Relaxed surfaces of MnRh2O4 (Pnma)

Miller indices refer to the conventional cell with roughly a = 8.9 Å, b = 3.0 Å, c = 10.4 Å. A slab's termination, or an adsorbate's site, needn't be the most stable one. Unless it was free, the lattice is the bulk crystal's, which may come from another functional.

A (001) slab (8 Mn, 32 O and 16 Rh atoms), relaxed in r2SCAN+U:
56
Lattice="6.048 0 0 0 9.1076 0 0 0 24.1991" pbc="T T F"
O 0.756 4.579 7.414
O 3.78 4.579 7.414
O 2.268 7.206 7.659
O 5.292 7.206 7.659
Rh 0.756 8.435 7.97
Rh 3.78 8.435 7.97
Mn 0.755 2.541 8.08
Mn 3.779 2.541 8.08
O 2.268 1.019 8.326
O 5.292 1.019 8.326
Rh 2.268 5.337 8.481
Rh 5.292 5.337 8.481
O 2.268 3.524 9.364
O 5.292 3.524 9.364
O 0.756 8.489 9.922
O 3.78 8.489 9.922
O 0.756 5.74 10.052
O 3.78 5.74 10.052
Rh 2.268 0.577 10.48
Rh 5.292 0.577 10.48
Rh 0.756 3.777 10.724
Rh 3.78 3.777 10.724
Mn 2.269 6.712 11.142
Mn 5.293 6.712 11.142
O 0.756 1.8 11.261
O 3.78 1.8 11.261
O 2.268 4.015 12.031
O 5.292 4.015 12.031
O 2.268 8.569 12.168
O 5.292 8.569 12.168
O 0.756 6.354 12.938
O 3.78 6.354 12.938
Mn 2.269 2.158 13.058
Mn 5.293 2.158 13.057
Rh 0.756 8.331 13.475
Rh 3.78 8.331 13.475
Rh 2.268 5.131 13.719
Rh 5.292 5.131 13.719
O 0.756 1.186 14.147
O 3.78 1.186 14.147
O 0.756 3.935 14.277
O 3.78 3.935 14.277
O 2.268 8.078 14.835
O 5.292 8.078 14.835
Rh 2.268 0.783 15.718
Rh 5.292 0.783 15.718
O 2.268 5.573 15.873
O 5.292 5.573 15.873
Mn 0.755 7.095 16.119
Mn 3.78 7.095 16.119
Rh 0.756 3.882 16.229
Rh 3.78 3.882 16.229
O 2.268 2.653 16.541
O 5.292 2.653 16.541
O 0.756 0.025 16.785
O 3.78 0.025 16.785

A (100) slab (16 Mn, 64 O and 32 Rh atoms), relaxed in r2SCAN+U:
112
Lattice="6.048 0 0 0 10.5376 0 0 0 32.2679" pbc="T T F"
Mn 0.754 1.853 7.639
Mn 3.778 1.853 7.639
O 2.266 3.278 7.719
O 5.29 3.278 7.719
O 2.266 0.441 8.23
O 5.289 0.441 8.23
O 0.755 5.948 8.414
O 3.779 5.948 8.414
Rh 0.754 9.458 8.448
Rh 3.778 9.458 8.448
O 2.266 8.24 8.549
O 5.29 8.24 8.549
Rh 0.754 4.04 8.978
Rh 3.778 4.04 8.978
Rh 2.267 6.571 9.581
Rh 5.291 6.571 9.581
O 0.754 2.282 10.04
O 3.778 2.282 10.04
O 2.267 4.617 10.224
O 5.291 4.617 10.225
Rh 2.266 1.004 10.266
Rh 5.29 1.004 10.266
O 0.754 10.103 10.344
O 3.778 10.103 10.344
O 0.755 7.182 10.983
O 3.779 7.182 10.983
Mn 2.267 8.774 11.435
Mn 5.291 8.774 11.435
Mn 0.756 3.653 11.734
Mn 3.78 3.653 11.734
O 2.268 1.796 12.172
O 5.292 1.796 12.172
O 2.268 4.811 12.827
O 5.292 4.811 12.827
Rh 0.756 6.301 12.931
Rh 3.78 6.301 12.931
O 0.757 9.805 12.964
O 3.781 9.805 12.965
O 2.268 7.55 13.219
O 5.292 7.55 13.219
Rh 0.756 1.258 13.448
Rh 3.78 1.258 13.448
Rh 2.268 9.271 14.271
Rh 5.292 9.271 14.271
O 0.756 2.968 14.537
O 3.78 2.968 14.537
O 2.268 0.726 14.754
O 5.292 0.726 14.754
Rh 2.268 4.238 14.78
Rh 5.292 4.238 14.78
O 0.756 5.715 14.881
O 3.78 5.715 14.881
O 0.756 8.719 15.556
O 3.78 8.719 15.556
Mn 2.269 6.921 15.983
Mn 5.293 6.921 15.983
Mn 0.755 1.652 16.285
Mn 3.779 1.652 16.285
O 2.268 3.45 16.712
O 5.292 3.45 16.712
O 2.268 0.446 17.387
O 5.292 0.446 17.387
O 0.756 5.995 17.514
O 3.78 5.995 17.514
Rh 0.756 9.507 17.488
Rh 3.78 9.507 17.488
O 2.268 8.237 17.731
O 5.292 8.237 17.731
Rh 0.756 4.002 17.997
Rh 3.78 4.002 17.997
Rh 2.268 6.526 18.82
Rh 5.292 6.526 18.82
O 0.756 2.281 19.049
O 3.78 2.281 19.049
Rh 2.268 1.032 19.337
Rh 5.292 1.032 19.337
O 2.267 4.536 19.303
O 5.292 4.536 19.304
O 0.756 10.08 19.441
O 3.78 10.08 19.441
O 0.756 7.064 20.096
O 3.78 7.064 20.096
Mn 2.268 8.922 20.534
Mn 5.292 8.922 20.534
Mn 0.757 3.505 20.833
Mn 3.781 3.505 20.833
O 2.269 1.913 21.285
O 5.293 1.913 21.285
O 2.27 4.834 21.924
O 5.294 4.834 21.924
Rh 0.758 6.273 22.002
Rh 3.782 6.273 22.002
O 0.757 9.886 22.043
O 3.782 9.886 22.043
O 2.27 7.55 22.228
O 5.294 7.55 22.228
Rh 0.758 1.303 22.687
Rh 3.782 1.303 22.687
Rh 2.27 9.309 23.29
Rh 5.294 9.309 23.29
O 0.758 2.971 23.719
O 3.782 2.971 23.719
Rh 2.271 4.19 23.82
Rh 5.295 4.19 23.82
O 2.27 0.679 23.853
O 5.294 0.679 23.853
O 0.759 5.71 24.038
O 3.782 5.71 24.038
O 0.758 8.546 24.549
O 3.782 8.546 24.549
Mn 2.27 7.122 24.629
Mn 5.294 7.122 24.629

A (201) slab (24 Mn, 96 O and 48 Rh atoms, net moment 3.9 μB), relaxed in r2SCAN+U with the first 62 atoms held:
168
Lattice="6.048 0 0 0 22.959 0 0 0 26.7917" pbc="T T F"
Rh 2.268 22.462 11.261
Rh 5.292 22.462 11.261
O 2.268 6.673 11.374
O 5.292 6.673 11.374
O 2.268 10.695 11.35
O 5.292 10.695 11.35
Mn 0.756 2.476 11.606
Mn 3.78 2.476 11.606
Rh 0.756 5.412 11.653
Rh 3.78 5.412 11.653
Rh 2.268 8.671 11.7
Rh 5.292 8.671 11.7
O 0.756 16.63 11.802
O 3.78 16.63 11.802
O 0.756 21.144 11.946
O 3.78 21.144 11.946
O 2.268 4.01 12.144
O 5.292 4.01 12.144
O 2.268 13.972 12.075
O 5.292 13.972 12.075
Mn 0.756 12.148 12.387
Mn 3.78 12.148 12.387
O 2.268 0.999 12.721
O 5.292 0.999 12.721
Rh 2.268 17.644 12.783
Rh 5.292 17.644 12.783
Rh 0.756 14.988 13.036
Rh 3.78 14.988 13.036
O 0.756 8.674 13.098
O 3.78 8.674 13.098
Mn 2.268 20.484 13.432
Mn 5.292 20.484 13.432
O 0.756 5.663 13.676
O 3.78 5.663 13.676
O 0.756 18.66 13.744
O 3.78 18.66 13.744
O 2.268 11.488 13.873
O 5.292 11.488 13.873
O 2.268 16.002 14.017
O 5.292 16.002 14.017
Rh 0.756 1.002 14.119
Rh 3.78 1.002 14.119
Rh 2.268 4.261 14.166
Rh 5.292 4.261 14.166
Mn 2.268 7.197 14.213
Mn 5.292 7.197 14.213
O 0.756 3 14.446
O 3.78 3 14.446
O 0.756 21.937 14.469
O 3.78 21.937 14.469
Rh 0.756 10.17 14.558
Rh 3.78 10.17 14.558
O 0.756 13.857 14.715
O 3.78 13.857 14.715
O 2.268 9.102 15.284
O 5.292 9.102 15.284
Rh 2.268 12.789 15.442
Rh 5.292 12.789 15.442
O 2.268 1.022 15.53
O 5.292 1.022 15.53
O 2.268 19.959 15.554
O 5.292 19.959 15.554
O 1.356 20.59 7.113
O 2.13 16.739 7.171
O 5.219 16.715 7.211
O 4.363 20.477 7.178
Rh 1.84 18.725 7.427
Rh 0.673 15.479 7.52
Rh 3.685 15.507 7.492
Rh 5.059 18.686 7.612
O 0.805 3.368 7.8
O 3.826 3.377 7.784
Mn 2.835 21.665 7.817
Mn 5.829 21.69 7.767
O 2.338 0.659 7.917
O 5.363 0.675 7.906
O 2.221 6.294 7.922
O 5.421 6.301 7.923
Mn 0.724 12.369 7.931
Mn 3.748 12.373 7.922
O 2.215 13.911 7.859
O 5.234 13.905 7.869
O 2.262 11.011 8.522
O 5.283 11.007 8.524
Rh 2.313 4.356 8.695
Rh 5.337 4.353 8.696
Rh 0.796 1.624 8.795
Rh 3.819 1.623 8.794
Mn 0.799 7.052 8.875
Mn 3.823 7.116 8.882
O 0.545 18.464 8.884
O 3.564 18.464 8.913
O 0.74 15.445 9.527
O 3.769 15.425 9.561
O 0.792 5.131 9.726
O 3.817 5.177 9.7
O 2.249 21.104 9.736
O 5.271 21.113 9.73
O 2.323 2.631 9.763
O 5.333 2.63 9.762
Rh 0.752 10.741 9.969
Rh 3.776 10.752 9.975
Rh 2.252 14.049 9.987
Rh 5.275 14.045 9.987
Mn 2.304 17.004 10.023
Mn 5.277 16.948 10.099
O 0.755 8.689 10.221
O 0.744 12.758 10.242
O 3.765 12.769 10.247
O 3.781 8.718 10.254
Rh 0.7 19.886 10.377
Rh 3.728 19.879 10.384
O 0.767 0.573 10.533
O 3.792 0.571 10.534
O 2.221 18.804 11.133
O 5.251 18.8 11.127
Mn 0.68 15.67 15.858
Mn 3.698 15.67 15.857
Rh 0.733 18.67 15.852
Rh 3.755 18.668 15.853
Rh 2.257 21.941 15.864
Rh 5.281 21.94 15.864
O 3.843 7.034 16.043
O 0.823 7.043 16.06
O 0.774 11.554 16.084
O 3.799 11.553 16.084
O 2.359 4.361 16.263
O 5.361 4.374 16.264
O 2.239 17.286 16.262
O 5.264 17.286 16.271
Mn 4.165 2.572 16.509
Mn 1.161 2.575 16.592
O 2.148 14.285 16.843
O 5.168 14.286 16.841
Rh 2.325 8.094 17.013
Rh 5.351 8.095 17.011
O 0.717 21.814 17.223
O 3.741 21.767 17.211
Rh 0.862 5.397 17.266
Rh 3.89 5.432 17.311
O 0.845 9.063 17.873
O 3.87 9.062 17.872
O 0.619 18.831 17.947
Mn 1.251 11.032 18.022
Mn 4.273 11.029 18.023
O 3.631 18.816 17.95
O 5.061 1.045 18.125
O 2.356 6.439 18.122
O 5.403 6.444 18.122
O 2.013 1.134 18.169
Mn 5.132 20.237 18.313
Mn 2.119 20.252 18.32
Rh 0.268 14.014 18.427
Rh 3.299 14.015 18.429
Rh 2.054 17.208 18.367
Rh 5.078 17.203 18.36
O 0.932 3.816 18.537
O 2.789 12.134 18.693
O 5.816 12.134 18.692
O 0.519 15.965 18.69
O 3.545 15.969 18.698
Rh 3.557 -0.001 18.869
Rh 5.336 2.757 18.925
O 3.982 4.16 18.859
Rh 0.535 22.935 18.905
Rh 2.675 2.748 19.013
O 5.067 21.807 19.548
O 2.055 21.825 19.56

A (201) slab (24 Mn, 96 O and 48 Rh atoms, net moment 3.3 μB), relaxed in r2SCAN+U with the first 62 atoms held:
168
Lattice="6.048 0 0 0 22.959 0 0 0 26.7917" pbc="T T F"
Rh 2.268 22.462 11.261
Rh 5.292 22.462 11.261
O 2.268 6.673 11.374
O 5.292 6.673 11.374
O 2.268 10.695 11.35
O 5.292 10.695 11.35
Mn 0.756 2.476 11.606
Mn 3.78 2.476 11.606
Rh 0.756 5.412 11.653
Rh 3.78 5.412 11.653
Rh 2.268 8.671 11.7
Rh 5.292 8.671 11.7
O 0.756 16.63 11.802
O 3.78 16.63 11.802
O 0.756 21.144 11.946
O 3.78 21.144 11.946
O 2.268 4.01 12.144
O 5.292 4.01 12.144
O 2.268 13.972 12.075
O 5.292 13.972 12.075
Mn 0.756 12.148 12.387
Mn 3.78 12.148 12.387
O 2.268 0.999 12.721
O 5.292 0.999 12.721
Rh 2.268 17.644 12.783
Rh 5.292 17.644 12.783
Rh 0.756 14.988 13.036
Rh 3.78 14.988 13.036
O 0.756 8.674 13.098
O 3.78 8.674 13.098
Mn 2.268 20.484 13.432
Mn 5.292 20.484 13.432
O 0.756 5.663 13.676
O 3.78 5.663 13.676
O 0.756 18.66 13.744
O 3.78 18.66 13.744
O 2.268 11.488 13.873
O 5.292 11.488 13.873
O 2.268 16.002 14.017
O 5.292 16.002 14.017
Rh 0.756 1.002 14.119
Rh 3.78 1.002 14.119
Rh 2.268 4.261 14.166
Rh 5.292 4.261 14.166
Mn 2.268 7.197 14.213
Mn 5.292 7.197 14.213
O 0.756 3 14.446
O 3.78 3 14.446
O 0.756 21.937 14.469
O 3.78 21.937 14.469
Rh 0.756 10.17 14.558
Rh 3.78 10.17 14.558
O 0.756 13.857 14.715
O 3.78 13.857 14.715
O 2.268 9.102 15.284
O 5.292 9.102 15.284
Rh 2.268 12.789 15.442
Rh 5.292 12.789 15.442
O 2.268 1.022 15.53
O 5.292 1.022 15.53
O 2.268 19.959 15.554
O 5.292 19.959 15.554
O 1.34 20.6 7.112
O 2.127 16.749 7.16
O 5.226 16.721 7.194
O 4.345 20.48 7.179
Rh 1.836 18.735 7.422
Rh 0.676 15.489 7.515
Rh 3.688 15.51 7.466
Rh 5.056 18.686 7.607
O 0.803 3.37 7.797
O 3.825 3.382 7.789
Mn 2.824 21.666 7.817
Mn 5.812 21.69 7.767
O 2.337 0.662 7.918
O 5.36 0.678 7.909
O 2.225 6.291 7.921
O 5.412 6.299 7.922
Mn 0.725 12.377 7.932
Mn 3.749 12.381 7.923
O 2.219 13.912 7.862
O 5.236 13.906 7.872
O 2.263 11.01 8.524
O 5.283 11.007 8.527
Rh 2.31 4.356 8.695
Rh 5.337 4.356 8.695
Rh 0.797 1.624 8.796
Rh 3.821 1.625 8.796
Mn 0.797 7.059 8.87
Mn 3.819 7.115 8.884
O 0.543 18.464 8.879
O 3.566 18.461 8.914
O 0.741 15.444 9.526
O 3.772 15.422 9.575
O 0.791 5.133 9.727
O 3.815 5.172 9.702
O 2.249 21.103 9.737
O 5.271 21.112 9.731
O 2.321 2.631 9.765
O 5.336 2.632 9.762
Rh 0.753 10.742 9.968
Rh 3.777 10.753 9.973
Rh 2.253 14.049 9.985
Rh 5.275 14.045 9.986
Mn 2.309 16.995 10.005
Mn 5.27 16.942 10.086
O 0.755 8.688 10.222
O 0.744 12.755 10.241
O 3.766 12.769 10.249
O 3.781 8.717 10.254
Rh 0.699 19.883 10.376
Rh 3.728 19.876 10.384
O 0.767 0.573 10.533
O 3.792 0.571 10.534
O 2.221 18.797 11.129
O 5.251 18.795 11.125
Rh 0.736 18.677 15.85
Mn 0.674 15.647 15.854
Mn 3.696 15.648 15.853
Rh 3.759 18.675 15.85
Rh 2.256 21.941 15.863
Rh 5.28 21.94 15.862
O 3.848 7.035 16.04
O 0.827 7.044 16.059
O 0.775 11.555 16.08
O 3.799 11.554 16.081
O 2.358 4.365 16.259
O 5.36 4.374 16.263
O 2.234 17.286 16.289
O 5.26 17.286 16.293
Mn 4.166 2.58 16.517
Mn 1.16 2.58 16.597
O 2.151 14.283 16.85
O 5.172 14.283 16.849
Rh 2.328 8.098 17.012
Rh 5.355 8.099 17.011
O 0.717 21.804 17.229
O 3.742 21.77 17.215
Rh 0.861 5.4 17.265
Rh 3.887 5.438 17.316
O 0.847 9.07 17.872
O 3.872 9.069 17.872
O 0.643 18.848 17.946
O 3.66 18.835 17.948
Mn 1.272 11.039 18.021
Mn 4.295 11.036 18.023
O 5.083 1.061 18.132
O 2.355 6.442 18.125
O 5.404 6.447 18.125
O 2.01 1.139 18.166
Rh 2.122 17.243 18.318
Rh 5.146 17.242 18.317
Mn 2.148 20.301 18.314
Mn 5.161 20.289 18.314
Rh 0.333 14.023 18.397
Rh 3.363 14.022 18.397
O 0.934 3.81 18.521
O 0.595 16.008 18.649
O 2.808 12.152 18.68
O 5.835 12.151 18.678
O 3.621 16.011 18.653
Rh 0.544 -0.001 18.916
Rh 3.566 0.027 18.882
Rh 5.323 2.771 18.946
O 3.974 4.178 18.875
Rh 2.672 2.751 19.009
O 2.069 21.848 19.575
O 5.065 21.834 19.572

A (102) slab (24 Mn, 96 O and 48 Rh atoms, net moment 1.4 μB), relaxed in r2SCAN+U with the first 56 atoms held:
168
Lattice="6.048 0 0 0 21.0436 0 0 0 27.4532" pbc="T T F"
O 2.268 7.479 11.731
O 5.292 7.479 11.731
Mn 2.268 5.311 12.006
Mn 5.292 5.311 12.006
Mn 0.756 16.082 12.149
Mn 3.78 16.082 12.149
O 2.268 1.518 12.243
O 5.292 1.518 12.243
O 2.268 14.297 12.183
O 5.292 14.297 12.183
O 0.756 3.759 12.488
O 3.78 3.759 12.488
O 0.756 12.023 12.548
O 3.78 12.023 12.548
Mn 2.268 10.239 12.582
Mn 5.292 10.239 12.582
Mn 0.756 21.009 12.726
Mn 3.78 21.009 12.726
O 0.756 18.841 13.001
O 3.78 18.841 13.001
O 0.756 6.172 13.569
O 3.78 6.172 13.569
Rh 2.268 2.925 13.717
Rh 5.292 2.925 13.717
Rh 2.268 12.88 13.67
Rh 5.292 12.88 13.67
O 2.268 16.437 13.736
O 5.292 16.437 13.736
Rh 2.268 7.571 13.753
Rh 5.292 7.571 13.753
O 0.756 8.96 13.919
O 3.78 8.96 13.919
Rh 2.268 18.417 14.221
Rh 5.292 18.417 14.221
O 2.268 20.487 14.501
O 5.292 20.487 14.501
O 2.268 11.081 14.598
O 5.292 11.081 14.598
O 0.756 2.079 14.694
O 3.78 2.079 14.694
O 0.756 13.716 14.791
O 3.78 13.716 14.791
Rh 0.756 15.787 15.071
Rh 3.78 15.787 15.071
O 2.268 4.2 15.373
O 5.292 4.2 15.373
Rh 0.756 5.589 15.539
Rh 3.78 5.589 15.539
Rh 0.756 0.28 15.622
Rh 3.78 0.28 15.622
Rh 0.756 10.235 15.574
Rh 3.78 10.235 15.574
O 0.756 17.767 15.556
O 3.78 17.767 15.556
O 2.268 6.988 15.723
O 5.292 6.988 15.723
O 2.246 0.595 7.44
O 5.265 0.59 7.441
O 2.134 6.419 7.549
O 5.425 6.422 7.552
Mn 3.779 7.463 7.834
O 1.953 14.236 7.846
O 0.755 3.889 7.944
O 3.779 3.93 7.927
O 5.188 14.326 7.881
Mn 2.278 2.459 7.954
Mn 5.292 2.456 7.955
O 3.706 16.842 7.974
O 0.676 16.863 7.981
Mn 2.21 18.213 8.025
Mn 5.23 18.225 7.974
Mn 0.758 7.502 8.077
Mn 3.557 13.096 8.154
O 3.783 11.063 8.397
O 0.787 11.166 8.424
Mn 0.488 13.184 8.411
O 0.718 19.435 8.915
O 3.749 19.431 8.914
Rh 2.256 4.942 8.964
Rh 5.302 4.942 8.965
O 2.221 8.54 9.131
O 5.343 8.544 9.131
Rh 2.17 15.858 9.081
Rh 5.208 15.904 9.113
Rh 2.24 20.916 9.194
Rh 5.264 20.915 9.196
O 0.732 1.104 9.536
O 3.755 1.106 9.533
Rh 2.272 10.599 9.623
Rh 5.306 10.596 9.606
O 5.316 12.577 10.021
O 5.279 3.25 10.088
O 2.27 3.251 10.089
O 0.756 5.831 10.122
O 3.779 5.838 10.077
O 2.278 12.566 10.059
O 3.703 15.147 10.132
O 0.686 15.163 10.161
Rh 0.757 7.939 10.548
Rh 3.782 7.911 10.492
O 2.238 17.334 10.71
O 5.247 17.338 10.737
Rh 0.726 18.745 10.935
Rh 3.751 18.749 10.937
Rh 0.75 2.388 11.046
Rh 3.774 2.384 11.049
O 0.758 9.888 11.02
O 3.789 9.865 10.984
Rh 0.758 13.413 11.107
Rh 3.778 13.417 11.081
O 2.232 20.117 11.12
O 5.263 20.117 11.127
O 5.295 15.339 16.268
O 2.271 15.351 16.276
Mn 2.259 13.174 16.521
Mn 5.284 13.175 16.505
O 2.289 1.028 16.734
O 5.309 1.053 16.749
Mn 0.243 2.935 16.736
Mn 3.222 2.921 16.729
O 2.261 9.421 16.814
O 5.29 9.408 16.826
O 0.76 11.672 17.047
O 3.768 11.668 17.05
Mn 5.306 18.235 17.097
Mn 2.283 18.295 17.085
Mn 0.753 7.847 17.158
Mn 3.758 7.858 17.155
O 0.819 19.888 17.189
O 3.806 19.888 17.182
O 0.674 5.744 17.603
O 3.622 5.776 17.601
O 4.732 3.406 18.023
O 1.744 3.2 18.112
O 3.78 14.147 18.146
O 0.797 14.146 18.152
Rh 5.289 10.86 18.322
Rh 2.285 15.52 18.287
Rh 5.313 15.475 18.293
O 0.748 16.878 18.311
O 3.84 16.871 18.299
Rh 5.331 20.811 18.326
Rh 2.268 10.868 18.359
Rh 2.306 20.897 18.405
Rh 5.131 5.257 18.823
Rh 2.106 5.069 18.873
O 0.755 0.71 19.271
O 3.905 0.72 19.256
O 0.707 10.028 19.295
O 3.82 10.011 19.284
O 5.255 7.141 19.467
O 5.322 19.239 19.538
Rh 4.031 2.593 19.681
Rh 0.632 2.566 19.754
Rh 0.965 8.186 19.806
Rh 3.467 8.175 19.78
O 2.282 12.225 19.824
O 5.302 12.246 19.768
Rh 0.988 18.234 19.781
Rh 3.6 18.233 19.759
O 2.216 6.692 19.901
O 0.554 4.488 19.979
O 3.702 4.485 19.983
Rh 0.765 13.488 19.997
Rh 3.799 13.491 19.993
O 2.297 19.651 19.997
O 2.284 14.809 20.202
O 5.308 14.859 20.22

A (102) slab (24 Mn, 96 O and 48 Rh atoms, net moment 0.6 μB), relaxed in r2SCAN+U with the first 56 atoms held:
168
Lattice="6.048 0 0 0 21.0436 0 0 0 27.4532" pbc="T T F"
O 2.268 7.479 11.731
O 5.292 7.479 11.731
Mn 2.268 5.311 12.006
Mn 5.292 5.311 12.006
Mn 0.756 16.082 12.149
Mn 3.78 16.082 12.149
O 2.268 1.518 12.243
O 5.292 1.518 12.243
O 2.268 14.297 12.183
O 5.292 14.297 12.183
O 0.756 3.759 12.488
O 3.78 3.759 12.488
O 0.756 12.023 12.548
O 3.78 12.023 12.548
Mn 2.268 10.239 12.582
Mn 5.292 10.239 12.582
Mn 0.756 21.009 12.726
Mn 3.78 21.009 12.726
O 0.756 18.841 13.001
O 3.78 18.841 13.001
O 0.756 6.172 13.569
O 3.78 6.172 13.569
Rh 2.268 2.925 13.717
Rh 5.292 2.925 13.717
Rh 2.268 12.88 13.67
Rh 5.292 12.88 13.67
O 2.268 16.437 13.736
O 5.292 16.437 13.736
Rh 2.268 7.571 13.753
Rh 5.292 7.571 13.753
O 0.756 8.96 13.919
O 3.78 8.96 13.919
Rh 2.268 18.417 14.221
Rh 5.292 18.417 14.221
O 2.268 20.487 14.501
O 5.292 20.487 14.501
O 2.268 11.081 14.598
O 5.292 11.081 14.598
O 0.756 2.079 14.694
O 3.78 2.079 14.694
O 0.756 13.716 14.791
O 3.78 13.716 14.791
Rh 0.756 15.787 15.071
Rh 3.78 15.787 15.071
O 2.268 4.2 15.373
O 5.292 4.2 15.373
Rh 0.756 5.589 15.539
Rh 3.78 5.589 15.539
Rh 0.756 0.28 15.622
Rh 3.78 0.28 15.622
Rh 0.756 10.235 15.574
Rh 3.78 10.235 15.574
O 0.756 17.767 15.556
O 3.78 17.767 15.556
O 2.268 6.988 15.723
O 5.292 6.988 15.723
O 2.245 0.595 7.438
O 5.265 0.588 7.44
O 2.134 6.419 7.548
O 5.428 6.421 7.551
Mn 3.781 7.456 7.835
O 1.949 14.234 7.847
O 0.756 3.893 7.946
O 3.78 3.934 7.928
O 5.183 14.324 7.882
Mn 2.279 2.457 7.953
Mn 5.293 2.453 7.954
O 3.704 16.84 7.978
O 0.673 16.861 7.987
Mn 2.209 18.217 8.032
Mn 5.228 18.23 7.976
Mn 0.76 7.501 8.077
Mn 3.551 13.096 8.157
O 3.783 11.065 8.398
O 0.788 11.167 8.424
Mn 0.483 13.181 8.412
O 0.716 19.433 8.916
O 3.748 19.429 8.914
Rh 2.256 4.941 8.963
Rh 5.303 4.941 8.964
O 2.222 8.54 9.13
O 5.344 8.544 9.129
Rh 2.168 15.857 9.081
Rh 5.206 15.904 9.113
Rh 2.239 20.917 9.195
Rh 5.263 20.916 9.198
O 0.731 1.106 9.533
O 3.754 1.109 9.53
Rh 2.273 10.598 9.622
Rh 5.306 10.594 9.605
O 5.316 12.575 10.023
O 2.27 3.252 10.09
O 5.279 3.251 10.088
O 0.756 5.832 10.124
O 3.779 5.838 10.079
O 2.279 12.564 10.062
O 3.701 15.144 10.13
O 0.684 15.161 10.16
Rh 0.757 7.938 10.548
Rh 3.782 7.91 10.492
O 2.237 17.332 10.707
O 5.246 17.335 10.735
Rh 0.725 18.744 10.935
Rh 3.75 18.748 10.937
Rh 0.75 2.388 11.045
Rh 3.773 2.385 11.048
O 0.759 9.89 11.015
O 3.79 9.866 10.98
Rh 0.757 13.413 11.108
Rh 3.778 13.416 11.082
O 2.231 20.115 11.122
O 5.262 20.114 11.129
O 2.269 15.349 16.272
O 5.289 15.343 16.272
Mn 2.257 13.176 16.524
Mn 5.284 13.173 16.513
O 2.291 1.026 16.735
O 5.309 1.058 16.747
Mn 0.248 2.934 16.732
Mn 3.228 2.92 16.73
O 2.261 9.421 16.813
O 5.289 9.407 16.825
O 0.758 11.67 17.047
O 3.761 11.668 17.049
Mn 5.313 18.23 17.125
Mn 2.302 18.302 17.068
Mn 0.752 7.847 17.16
Mn 3.756 7.858 17.156
O 0.833 19.895 17.163
O 3.818 19.882 17.194
O 0.676 5.741 17.603
O 3.625 5.775 17.602
O 4.742 3.407 18.019
O 1.748 3.196 18.108
O 0.76 14.141 18.142
O 3.757 14.141 18.151
Rh 5.279 10.857 18.325
Rh 2.262 15.509 18.285
Rh 5.277 15.48 18.298
O 0.723 16.851 18.291
Rh 5.357 20.803 18.315
Rh 2.258 10.865 18.356
O 3.793 16.875 18.362
Rh 2.338 20.896 18.408
Rh 5.133 5.256 18.824
Rh 2.11 5.06 18.87
O 0.777 0.702 19.268
O 3.936 0.711 19.253
O 0.701 10.022 19.291
O 3.807 10.011 19.286
O 5.256 7.137 19.481
O 5.381 19.181 19.474
Rh 1.127 18.248 19.629
Rh 4.045 2.586 19.675
Rh 0.646 2.558 19.754
Rh 0.974 8.185 19.808
Rh 3.47 8.17 19.781
O 2.254 12.227 19.812
O 5.279 12.236 19.781
O 2.219 6.686 19.886
O 0.559 4.479 19.976
O 3.705 4.477 19.981
Rh 0.741 13.487 19.991
Rh 3.768 13.484 19.996
Rh 3.681 18.197 19.953
O 2.355 19.661 20.012
O 2.256 14.822 20.203
O 5.277 14.841 20.213
